Relaxed point defects in SiO2 (C2/c)

Each is one defect in a periodic cell, named by the atoms that it adds and removes. Nearby atoms may have rearranged, and its site needn't be the most stable one. Unless it was free, the lattice is the bulk crystal's, which may come from another functional.

One interstitial Cu atom (CuO64Si32, charge +1), loosely relaxed in r2SCAN:
97
Lattice="7.096 -6.1984 6.2037 7.096 6.1984 6.2037 -7.2013 -6.1984 6.2074" pbc="T T T"
O 0.308 -1.537 2.713
Si 1.879 -1.9 2.833
O -2.029 -2.594 3.282
O 3.227 1.562 3.469
Si -1.056 -1.324 3.553
O 2.479 -1.223 4.16
O -0.746 -1.232 5.129
Si 2.771 -1.321 5.745
Si 6.343 4.867 5.722
O -5.021 -4.718 5.838
O 2.058 -4.62 5.793
O 5.607 1.558 5.827
Si 3.618 -4.207 5.928
Si -3.481 -4.26 5.966
O 3.745 -2.589 6.026
O 6.921 -3.686 6.217
O 3.483 0.042 6.224
O -0.285 -3.56 6.279
O 3.245 2.697 6.284
Si 7.044 -2.102 6.384
Si -0.153 -1.948 6.443
Si 0.673 -4.834 6.603
O 1.409 -1.55 6.579
Si 4.173 1.43 6.591
O -2.843 -4.921 7.283
O 4.219 -4.873 7.265
O 7.787 1.337 7.258
O -4.524 -7.598 7.733
O -0.965 -1.441 7.739
O 2.615 -7.595 7.755
O 6.216 -1.734 7.755
Cu 6.119 0.128 7.759
O 0.945 -4.896 8.192
O 8.147 -4.884 8.227
O 4.561 1.385 8.199
O 0.258 -7.716 8.939
Si 4.487 -4.91 8.853
Si -2.584 -4.844 8.875
O 3.841 -1.585 8.911
Si 8.181 1.413 8.858
Si 1.812 -8.154 9.043
Si -1.771 -1.946 9.04
Si 5.359 -2.097 9.112
O -1.639 -3.559 9.196
O 8.866 0.03 9.248
O 9.117 2.678 9.155
O 5.248 -6.242 9.258
O 5.458 -3.682 9.275
O 1.748 -0.002 9.289
O -2.066 -8.829 9.43
O -1.867 -6.191 9.359
O 1.492 -2.636 9.44
Si 1.572 -4.253 9.523
O 8.64 -2.599 9.467
Si 8.763 -4.217 9.558
O 6.749 1.565 9.629
Si 5.18 2.014 9.586
O 3.107 -4.728 9.665
Si 2.453 -1.363 9.741
Si 9.598 -1.318 9.738
Si -1.125 -7.549 9.755
O 2.434 -7.512 10.38
O 6.017 -1.332 10.358
O -1.164 -1.237 10.351
O 0.758 -4.786 10.82
O 7.948 -4.756 10.84
O 4.405 1.416 10.852
O 11.541 1.451 10.857
O 2.78 -1.307 11.317
O 9.887 -1.191 11.323
O -0.824 -7.522 11.356
Si 2.752 -7.569 11.959
Si 6.322 -1.358 11.957
O 5.589 -4.676 12.051
Si 7.147 -4.253 12.149
Si -0.022 -4.203 12.092
O 0.097 -2.613 12.21
O 3.713 -8.841 12.266
O 7.266 -2.636 12.279
O 7.057 0.007 12.346
O 3.449 -6.205 12.418
O -0.054 -0.055 12.425
O 3.259 -3.577 12.566
Si 10.494 -1.883 12.639
Si 3.386 -1.96 12.656
Si 0.691 -11.115 12.844
O 1.363 -7.799 12.78
O 4.941 -1.533 12.776
O 12.067 -1.53 12.759
Si 4.208 -4.866 12.866
O 7.793 -4.943 13.451
O 4.495 -4.933 14.453
Si 8.081 -4.865 15.037
O 3.764 -7.741 15.119
O 9.027 -3.573 15.329
Si 5.144 -4.248 15.756
O 6.701 -4.675 15.854

One interstitial Cu atom (CuO64Si32, charge +3), loosely relaxed in r2SCAN:
97
Lattice="7.096 -6.1984 6.2037 7.096 6.1984 6.2037 -7.2013 -6.1984 6.2074" pbc="T T T"
Si 1.822 -1.941 2.797
O 0.252 -1.567 2.754
O -2.092 -2.642 3.208
Si -1.151 -1.334 3.511
O 3.312 1.515 3.537
O 2.479 -1.234 4.089
O -0.944 -1.191 5.11
O 1.938 -4.599 5.729
Si 2.714 -1.31 5.686
Si 6.552 4.806 5.79
O -4.981 -4.701 5.908
Si 3.527 -4.207 5.872
O 5.71 1.415 5.885
Si -3.433 -4.263 6.032
O 3.632 -2.606 6.019
O 3.5 -0.021 6.193
O -7.055 -6.264 6.318
O -0.417 -3.453 6.314
O 3.428 2.572 6.339
O 6.957 -3.641 6.371
Si -0.274 -1.822 6.424
Si 0.556 -4.678 6.539
Si 7.073 -2.027 6.459
O 1.296 -1.454 6.46
Si 4.324 1.241 6.683
O 4.094 -4.952 7.179
O -2.789 -4.96 7.329
O 7.92 1.16 7.266
O 6.11 -1.462 7.62
O -4.642 -7.613 7.666
O -1.02 -1.34 7.772
O 2.743 -7.804 7.874
O 0.91 -5.006 8.101
O 8.216 -4.882 8.317
O 4.553 1.213 8.282
Si 4.472 -4.876 8.755
O 3.71 -1.586 8.802
O 0.442 -7.728 8.868
Si -2.512 -4.845 8.912
Si 5.267 -1.978 8.891
Si 8.161 1.341 8.858
O 5.403 -3.584 9.064
Si -1.665 -1.912 9.14
O 1.588 -0.095 9.132
O 9.09 2.646 9.115
O 5.225 -6.22 9.166
O -1.6 -3.53 9.189
Si 1.941 -8.319 9.267
O -1.683 -6.159 9.323
O 1.396 -2.722 9.259
O -1.966 -8.781 9.377
Si 1.542 -4.318 9.474
O 8.87 0.029 9.462
O 3.084 -4.757 9.582
Si 8.855 -4.23 9.634
O 8.768 -2.605 9.573
Si 2.323 -1.425 9.607
Si 5.195 1.941 9.569
Si -1.006 -7.537 9.724
O 6.769 1.579 9.654
Si 9.623 -1.291 9.917
O 5.897 -1.218 10.185
O -0.876 -1.31 10.406
O 2.515 -7.561 10.518
O 0.772 -4.827 10.793
O 11.437 1.492 10.784
O 8.004 -4.694 10.928
O 4.47 1.441 10.924
O 2.552 -1.374 11.204
O -0.583 -7.571 11.265
O 9.783 -1.248 11.613
Si 6.072 -1.284 11.756
O 5.559 -4.587 11.973
Si 2.805 -7.582 12.122
Si 7.098 -4.145 12.134
Si 0.063 -4.347 12.17
O 7.123 -2.478 12.169
O 0.191 -2.734 12.34
O 6.972 0.036 12.305
O 3.768 -8.848 12.426
O 3.503 -6.204 12.483
O 3.201 -3.577 12.493
Si 3.202 -1.96 12.553
O 4.744 -1.427 12.611
Si 10.717 -2.061 12.712
O 12.197 -1.532 12.733
Si 4.198 -4.811 12.832
Si 0.735 -11.086 12.934
O 1.414 -7.798 12.914
Cu 8.363 -0.908 13.176
O 7.709 -4.649 13.523
O 4.534 -4.833 14.402
Si 8.006 -4.884 15.088
O 3.893 -7.616 15.505
O 9.055 -3.705 15.546
Si 5.128 -4.203 15.745
O 6.659 -4.691 15.947

One interstitial Cu atom (CuO64Si32, charge -1), loosely relaxed in r2SCAN:
97
Lattice="7.096 -6.1984 6.2037 7.096 6.1984 6.2037 -7.2013 -6.1984 6.2074" pbc="T T T"
O 0.01 -0.002 0.034
O 0.289 -1.546 2.802
Si 1.835 -1.993 2.897
O -2.011 -2.646 3.325
O 3.189 1.363 3.463
Si -1.095 -1.342 3.611
O 2.463 -1.336 4.225
O -0.815 -1.218 5.199
Si 2.732 -1.345 5.814
Si 6.345 4.868 5.751
O -5.101 -4.642 5.867
O 2.005 -4.648 5.904
O 5.598 1.523 5.853
Si -3.539 -4.239 5.966
Si 3.604 -4.226 5.982
O 3.678 -2.626 6.148
O -0.047 -6.178 6.206
O -0.347 -3.524 6.329
O 3.5 -0.027 6.27
O 6.874 -3.566 6.374
Si 7.005 -1.951 6.473
Si -0.237 -1.896 6.549
O 3.222 2.567 6.463
O 1.35 -1.535 6.625
Si 0.577 -4.762 6.722
Si 4.221 1.345 6.698
O -2.921 -4.945 7.27
O 4.232 -4.926 7.276
O 7.779 1.275 7.293
O 2.698 -7.697 7.719
O -4.562 -7.66 7.807
O 6.181 -1.444 7.772
O -0.992 -1.455 7.863
O 0.898 -4.862 8.282
O 8.089 -4.938 8.274
O 4.591 1.259 8.273
O 0.298 -7.731 8.938
Si -2.614 -4.869 8.863
Si 4.514 -4.877 8.867
Si 8.115 1.283 8.875
Si 1.877 -8.171 9.002
O 3.816 -1.505 8.984
O -1.702 -3.569 9.106
Si 5.365 -1.96 9.064
O 5.439 -3.576 9.172
Si -1.951 -1.937 9.186
O 9.046 2.59 9.19
O -1.793 -6.183 9.282
O 5.268 -6.202 9.331
O 8.841 -0.065 9.311
O 1.685 0.007 9.321
O 8.72 -2.661 9.367
O -2.064 -8.787 9.463
O 1.514 -2.624 9.497
Si 8.778 -4.258 9.567
Si 1.575 -4.231 9.608
Si 5.19 1.939 9.596
O 3.118 -4.703 9.663
O 6.743 1.495 9.725
Si -1.077 -7.529 9.76
Si 9.77 -1.438 9.781
Si 2.426 -1.321 9.794
O 2.455 -7.503 10.362
O 5.995 -1.308 10.401
O -1.041 -1.224 10.357
O 11.005 -2.281 10.656
O 11.46 1.493 10.849
O 0.77 -4.762 10.894
O 7.951 -4.716 10.886
O 4.363 1.405 10.88
O -0.826 -7.479 11.357
O 2.708 -1.237 11.383
Cu 9.062 -0.52 11.703
Si 2.741 -7.539 11.953
O 5.564 -4.633 12.011
Si 6.251 -1.345 11.988
Si -0.054 -4.238 12.188
Si 7.122 -4.231 12.177
O 3.687 -8.825 12.256
O 3.453 -6.156 12.34
O 0.083 -2.629 12.296
O 7.189 -2.613 12.345
Si 10.545 -2.008 12.369
O 3.238 -3.547 12.521
Si 3.325 -1.938 12.691
O 1.354 -7.721 12.766
Si 4.188 -4.833 12.84
O 4.878 -1.484 12.811
O 12.073 -1.503 12.786
Si 0.619 -11.052 12.895
O 7.698 -4.925 13.505
O 4.5 -4.827 14.42
O 3.744 -7.468 14.816
Si 8.033 -4.848 15.087
O 9.002 -3.593 15.393
Si 5.111 -4.205 15.766
O 6.657 -4.644 15.918

One interstitial Cu atom (CuO64Si32, charge -3), loosely relaxed in r2SCAN:
97
Lattice="7.096 -6.1984 6.2037 7.096 6.1984 6.2037 -7.2013 -6.1984 6.2074" pbc="T T T"
O 0.329 -1.504 2.795
Si 1.865 -2 2.885
O -1.962 -2.633 3.327
O 3.143 1.366 3.523
Si -1.043 -1.332 3.64
O 2.509 -1.383 4.224
O -0.728 -1.268 5.217
O -5.179 -4.599 5.748
Si 6.316 4.873 5.721
Si 2.806 -1.37 5.815
O 5.595 1.554 5.849
O 2.12 -4.479 5.93
Si -3.603 -4.251 5.94
Si 3.674 -4.185 6.02
O 3.862 -2.564 6.135
O 7.082 -6.189 6.202
O -0.223 -3.633 6.228
O 3.497 0.009 6.244
O 6.841 -3.543 6.371
O 3.211 2.623 6.413
Si -0.132 -2.055 6.525
Si 6.989 -1.931 6.506
Si 0.536 -5.1 6.594
O 1.434 -1.583 6.63
Si 4.197 1.394 6.665
O -0.901 -5.97 6.835
O 7.791 1.26 7.245
O -3.216 -4.948 7.321
O 4.356 -4.855 7.323
O 2.713 -7.681 7.717
O -4.524 -7.695 7.794
O -0.922 -1.587 7.831
O 6.229 -1.438 7.845
O 0.99 -4.914 8.205
O 8.102 -4.905 8.229
O 4.535 1.323 8.251
Si 8.118 1.265 8.839
Si -2.688 -4.917 8.85
Si 4.569 -4.838 8.919
Si 1.869 -8.146 8.98
O 0.3 -7.687 9.01
O -1.748 -3.631 9.059
Si -1.914 -1.99 9.14
O 3.884 -1.478 9.051
Si 5.444 -1.914 9.192
O 8.907 -0.053 9.246
O 9.017 2.584 9.157
O 5.489 -3.541 9.278
O 8.759 -2.634 9.316
O 1.736 0.008 9.297
O -1.93 -6.229 9.372
O 5.311 -6.183 9.384
O 1.563 -2.632 9.429
O -2.017 -8.814 9.502
Si 1.593 -4.254 9.51
Si 8.754 -4.226 9.554
O 6.718 1.456 9.637
Si 5.181 1.946 9.583
O 3.155 -4.689 9.687
Si -1.094 -7.515 9.798
Si 9.811 -1.419 9.777
Si 2.452 -1.335 9.79
O -1.001 -1.283 10.319
O 2.481 -7.52 10.351
O 6.073 -1.229 10.488
O 11.022 -2.284 10.625
O 0.756 -4.709 10.833
O 7.88 -4.63 10.855
O 4.331 1.424 10.861
O 11.559 1.477 10.897
O -0.836 -7.435 11.4
O 2.645 -1.275 11.394
Cu 8.804 -0.514 11.662
Si 2.743 -7.552 11.943
O 5.546 -4.646 12.041
Si 6.412 -1.139 12.136
O 3.675 -8.843 12.247
Si -0.046 -4.224 12.152
Si 7.094 -4.175 12.198
O 0.048 -2.615 12.321
Si 10.477 -1.929 12.312
O 3.464 -6.187 12.353
O 3.13 -3.623 12.529
O 7.19 -2.603 12.494
O 1.352 -7.734 12.749
Si 3.347 -2.006 12.66
O 4.898 -1.746 12.684
O 12.027 -1.438 12.732
Si 0.591 -11.032 12.853
Si 4.163 -4.838 12.851
O 7.722 -4.976 13.461
O 4.476 -4.815 14.438
O 3.794 -7.48 14.794
Si 8.058 -4.867 15.035
O 8.978 -3.575 15.338
Si 5.137 -4.228 15.779
O 6.681 -4.695 15.871

One interstitial Cu atom (CuO64Si32, charge -2, atomic moments summing to 0.7 μB), loosely relaxed in r2SCAN:
97
Lattice="7.096 -6.1984 6.2037 7.096 6.1984 6.2037 -7.2013 -6.1984 6.2074" pbc="T T T"
O 0.4 -1.331 2.825
Si 1.919 -1.959 2.968
O -1.879 -2.646 3.228
O 3.154 1.608 3.331
Si -1.027 -1.314 3.566
O 2.044 -3.433 3.73
O 2.553 -1.04 4.177
O -0.792 -1.247 5.161
O 5.503 1.522 5.633
Si 6.401 5.032 5.705
O -5.058 -4.631 5.792
Si 2.776 -1.272 5.751
Si -3.494 -4.252 5.879
Si 3.701 -4.164 6
O 3.721 -2.554 6.022
O 6.916 -5.893 6.095
O 2.19 -4.737 6.057
O -0.221 -3.585 6.249
O 3.42 0.06 6.348
Si -0.152 -1.975 6.44
O 3.313 2.698 6.352
Si 7.049 -1.687 6.479
O 1.397 -1.553 6.558
Si 4.245 1.396 6.626
Si 0.709 -4.855 6.662
O 7.246 -0.049 6.885
O -2.866 -4.925 7.2
O 4.423 -4.719 7.335
Cu 7.983 2.826 7.254
O -0.947 -1.47 7.749
O 2.651 -7.601 7.758
O 6.087 -1.89 7.799
O -4.372 -7.691 7.88
O 8.016 -4.64 8.123
O 4.681 1.342 8.181
O 0.797 -4.852 8.261
Si -2.63 -4.841 8.798
O 0.266 -7.72 8.889
Si 4.498 -4.869 8.934
Si 1.818 -8.157 9.035
Si -1.796 -1.943 9.044
O 3.789 -1.577 8.986
Si 8.275 1.629 9.032
O -1.693 -3.557 9.135
O -1.906 -6.203 9.215
Si 5.328 -2.063 9.152
O 5.209 -6.244 9.324
O 8.984 0.174 9.309
O -2.059 -8.834 9.373
O 1.696 -0.03 9.351
Si 8.702 -4.117 9.476
O 8.62 -2.495 9.528
Si 5.295 1.934 9.544
O 3.033 -4.802 9.593
Si 1.5 -4.293 9.594
O 5.341 -3.64 9.563
O 1.494 -2.668 9.562
Si -1.137 -7.531 9.696
Si 9.614 -1.228 9.742
Si 2.433 -1.374 9.844
O 6.811 1.461 9.783
O -1.248 -1.186 10.339
O 2.446 -7.536 10.377
O 5.996 -1.277 10.395
O 0.712 -4.965 10.804
O 7.919 -4.717 10.77
O 4.382 1.408 10.775
O 11.583 1.475 10.905
O -0.873 -7.428 11.252
O 9.973 -1.205 11.326
O 2.854 -1.236 11.399
Si 2.802 -7.624 11.959
Si 6.352 -1.354 11.962
Si 7.187 -4.269 12.136
O 0.371 -2.181 12.126
O -0.283 -9.546 12.249
O 3.861 -8.844 12.168
Si -0.106 -4.922 12.227
O 5.645 -4.747 12.167
O 7.277 -2.655 12.27
O 3.466 -6.216 12.388
O 7.126 -0.023 12.383
O 3.344 -3.566 12.507
Si 0.567 -10.807 12.717
Si 3.444 -1.949 12.716
Si 10.579 -1.888 12.653
O 1.528 -8.058 12.808
O 5.004 -1.538 12.828
O 12.133 -1.477 12.776
Si 4.21 -4.89 12.89
O 7.9 -4.959 13.41
O 4.395 -4.924 14.495
Si 8.097 -4.886 15.015
O 3.742 -7.734 15.071
O 9.017 -3.581 15.318
O 6.673 -4.692 15.737
Si 5.126 -4.238 15.767

One interstitial Cu atom (CuO64Si32, atomic moments summing to 0.6 μB), relaxed in r2SCAN:
97
Lattice="7.096 -6.1984 6.2037 7.096 6.1984 6.2037 -7.2013 -6.1984 6.2074" pbc="T T T"
O 0.285 -1.483 2.792
Si 1.853 -1.964 2.878
O -2.009 -2.599 3.485
O 3.204 1.528 3.476
Si -1.073 -1.271 3.688
O 2.472 -1.32 4.208
O -0.68 -1.156 5.227
Si 6.357 4.928 5.615
O 2.081 -4.672 5.825
O -5.058 -4.647 5.838
Si 2.806 -1.37 5.792
O 5.641 1.356 5.794
Si -3.494 -4.229 5.945
Si 3.638 -4.255 5.954
O 3.772 -2.642 6.08
O 3.496 -0.005 6.218
O -0.252 -3.565 6.289
O 3.38 2.622 6.339
O 6.889 -3.581 6.359
Si -0.104 -1.963 6.495
Si 6.998 -1.964 6.454
Si 0.69 -4.851 6.632
O 1.454 -1.591 6.652
Si 4.284 1.309 6.695
O 7.95 1.208 7.198
O -2.886 -4.882 7.288
O 4.246 -4.948 7.275
O 2.646 -7.641 7.738
O -4.564 -7.642 7.773
O -0.96 -1.463 7.753
O 6.189 -1.437 7.753
Cu 6.158 3.336 7.753
O 8.133 -4.952 8.232
O 0.969 -4.881 8.221
O 4.418 1.191 8.315
Si 8.095 1.309 8.817
O 0.256 -7.718 8.911
Si -2.607 -4.852 8.877
Si 4.521 -4.845 8.863
O 3.822 -1.554 8.945
Si 1.81 -8.15 9.033
Si -1.81 -1.965 9.015
O 5.493 -3.582 9.148
Si 5.382 -1.964 9.053
O -1.663 -3.567 9.22
O 8.997 2.622 9.169
O -1.875 -6.206 9.305
O 1.702 0.003 9.33
O 8.885 -0.006 9.282
O -2.082 -8.827 9.418
O 5.248 -6.189 9.356
O 8.606 -2.643 9.42
O 1.48 -2.611 9.462
Si 5.216 1.931 9.54
Si 8.742 -4.256 9.551
Si 1.577 -4.228 9.565
Si -1.125 -7.55 9.741
O 3.14 -4.646 9.672
Si 9.572 -1.372 9.713
O 6.737 1.357 9.713
Si 2.448 -1.343 9.769
O -1.227 -1.159 10.28
O 2.43 -7.48 10.358
O 6.003 -1.326 10.39
O 0.77 -4.77 10.845
O 7.931 -4.759 10.852
O 4.409 1.428 10.869
O 11.546 1.438 10.858
O -0.825 -7.525 11.324
O 9.898 -1.321 11.298
O 2.748 -1.282 11.357
Si 2.73 -7.542 11.946
O 5.577 -4.642 12.045
O 0.085 -2.6 12.041
Si 6.304 -1.351 11.973
Si -0.04 -4.267 12.17
Si 7.138 -4.243 12.16
O 3.696 -8.809 12.255
O 7.26 -2.629 12.297
O 3.475 -6.195 12.384
O -0.07 0.01 12.358
O 7.052 -0.007 12.409
O 3.257 -3.564 12.575
Si 10.521 -1.964 12.627
Si 3.368 -1.951 12.682
O 12.089 -1.477 12.707
O 1.355 -7.747 12.77
O 4.923 -1.52 12.803
Si 0.658 -11.044 12.851
Si 4.198 -4.854 12.864
O 7.772 -4.941 13.467
O 4.503 -4.94 14.45
O 3.727 -7.79 15.067
Si 8.077 -4.853 15.052
O 9.019 -3.564 15.342
Si 5.137 -4.243 15.757
O 6.698 -4.641 15.872

One interstitial Cu atom (CuO64Si32, charge +2, atomic moments summing to 1 μB), loosely relaxed in r2SCAN:
97
Lattice="7.096 -6.1984 6.2037 7.096 6.1984 6.2037 -7.2013 -6.1984 6.2074" pbc="T T T"
Si 1.823 -1.943 2.8
O 0.254 -1.567 2.751
O -2.086 -2.645 3.211
Si -1.146 -1.338 3.512
O 3.317 1.519 3.54
O 2.483 -1.234 4.089
O -0.937 -1.185 5.109
O 1.935 -4.597 5.735
Si 2.716 -1.311 5.685
Si 6.549 4.806 5.784
O -4.984 -4.697 5.906
Si 3.524 -4.205 5.871
O 5.709 1.418 5.885
Si -3.436 -4.264 6.034
O 3.636 -2.606 6.021
O 3.502 -0.019 6.193
O -7.057 -6.263 6.318
O -0.419 -3.448 6.308
O 3.428 2.574 6.344
O 6.952 -3.641 6.375
Si -0.269 -1.819 6.423
Si 0.546 -4.68 6.539
Si 7.073 -2.028 6.459
O 1.302 -1.454 6.463
Si 4.324 1.245 6.686
O 4.095 -4.953 7.177
O -2.792 -4.961 7.331
O 7.916 1.161 7.268
O 6.108 -1.466 7.622
O -4.64 -7.617 7.668
O -1.013 -1.338 7.771
O 2.76 -7.802 7.885
O 0.903 -5.005 8.101
O 8.219 -4.881 8.316
O 4.558 1.209 8.283
Si 4.468 -4.881 8.754
O 3.708 -1.586 8.803
O 0.44 -7.735 8.861
Si -2.509 -4.842 8.912
Si 5.264 -1.977 8.891
Si 8.163 1.34 8.859
O 5.396 -3.585 9.063
Si -1.665 -1.909 9.139
O 1.591 -0.09 9.135
O 9.091 2.644 9.119
O 5.226 -6.222 9.168
O -1.595 -3.527 9.187
Si 1.945 -8.315 9.261
O -1.681 -6.16 9.324
O 1.401 -2.721 9.26
O -1.965 -8.779 9.38
Si 1.533 -4.316 9.47
O 8.875 0.026 9.461
O 3.078 -4.759 9.577
Si 8.861 -4.228 9.632
O 8.767 -2.604 9.572
Si 2.32 -1.425 9.61
Si 5.198 1.94 9.571
Si -0.998 -7.538 9.727
O 6.771 1.574 9.657
Si 9.633 -1.295 9.918
O 5.888 -1.219 10.186
O -0.875 -1.302 10.402
O 2.507 -7.568 10.525
O 0.774 -4.827 10.794
O 11.437 1.494 10.784
O 8.005 -4.69 10.926
O 4.465 1.439 10.922
O 2.558 -1.37 11.205
O -0.582 -7.569 11.268
O 9.784 -1.254 11.61
Si 6.07 -1.274 11.757
O 5.556 -4.593 11.972
Si 2.8 -7.587 12.127
Si 7.093 -4.143 12.131
Si 0.064 -4.344 12.17
O 7.116 -2.479 12.163
O 0.192 -2.732 12.335
O 6.957 0.048 12.294
O 3.768 -8.849 12.43
O 3.497 -6.206 12.485
O 3.2 -3.579 12.49
Si 3.203 -1.962 12.555
O 4.745 -1.433 12.614
Si 10.717 -2.057 12.718
O 12.202 -1.538 12.738
Si 4.195 -4.813 12.833
Si 0.734 -11.084 12.934
O 1.414 -7.804 12.926
Cu 8.355 -0.919 13.175
O 7.704 -4.651 13.52
O 4.538 -4.834 14.401
Si 8.007 -4.879 15.086
O 3.891 -7.621 15.483
O 9.057 -3.703 15.539
Si 5.129 -4.201 15.745
O 6.66 -4.687 15.947
